Relaxed surfaces of Bi2FeCrO6 (R3)

Miller indices refer to the conventional cell with roughly a = 5.6 Å, c = 14.0 Å. A slab's termination, or an adsorbate's site, needn't be the most stable one. Unless it was free, the lattice is the bulk crystal's, which may come from another functional.

A (01-12) slab (6 Bi, 3 Cr, 3 Fe and 18 O atoms, net moment 6 μB), relaxed in r2SCAN+U with the first 10 atoms held:
30
Lattice="5.5553 0 0 0 5.5966 0 0 0 24.498" pbc="T T F"
O 0.385 2.325 11.173
O 2.41 5.133 11.209
Bi 2.778 2.851 11.45
Bi 0 0.092 11.477
O 4.039 1.201 12.779
O 4.265 4.022 12.798
Fe 0 2.606 13.235
Cr 2.778 5.333 13.186
O 1.132 0.819 13.325
O 1.658 3.657 13.32
O 5.01 2.31 7.313
O 3.312 5.103 7.322
Bi 5.425 0.088 7.476
Bi 2.861 2.92 7.493
O 1.62 1.377 8.827
O 1.122 4.136 8.8
Cr 0.001 2.531 9.218
Fe 2.707 5.409 9.264
O 4.554 0.74 9.361
O 3.798 3.483 9.374
O 3.12 5.184 15.093
O 5.234 2.406 15.161
Bi 0.057 0.06 15.472
Bi 2.747 2.898 15.493
O 1.472 1.26 16.81
O 1.268 4.052 16.776
Cr 5.487 2.611 17.015
Fe 2.883 5.462 17.014
O 4.39 0.99 17.195
O 3.951 3.76 17.18

A (0001) slab (6 Bi, 3 Cr, 3 Fe and 18 O atoms, net moment 6 μB), relaxed in r2SCAN+U with the first 10 atoms held:
30
Lattice="5.5553 0 0 -2.7776 4.811 0 0 0 27.3969" pbc="T T F"
Fe 0 3.207 11.816
O -0.367 1.505 12.726
O 1.658 3.74 12.726
O -1.291 4.377 12.726
Bi 2.778 1.604 13.334
Cr 0 0 14.023
O 3.91 0.506 14.99
O 1.261 1.172 14.99
O 3.162 3.133 14.99
Bi 0 3.207 15.581
Fe 0 0 7.709
O 1.66 0.479 8.191
O 4.31 1.199 8.191
O 2.362 3.134 8.191
Bi 0 3.207 8.781
Cr 2.778 1.604 9.327
O 1.135 2.097 10.398
O -1.529 2.78 10.398
O 0.394 4.745 10.398
Bi 0 0 10.995
Fe 2.778 1.604 16.399
O -1.018 2.027 17.29
O 1.531 2.916 17.29
O -0.514 4.679 17.29
Bi 0 0 18.148
Cr 0 3.207 18.571
O 0.813 1.657 19.579
O -1.749 3.278 19.579
O 0.936 4.687 19.579
Bi 2.778 1.604 20.402
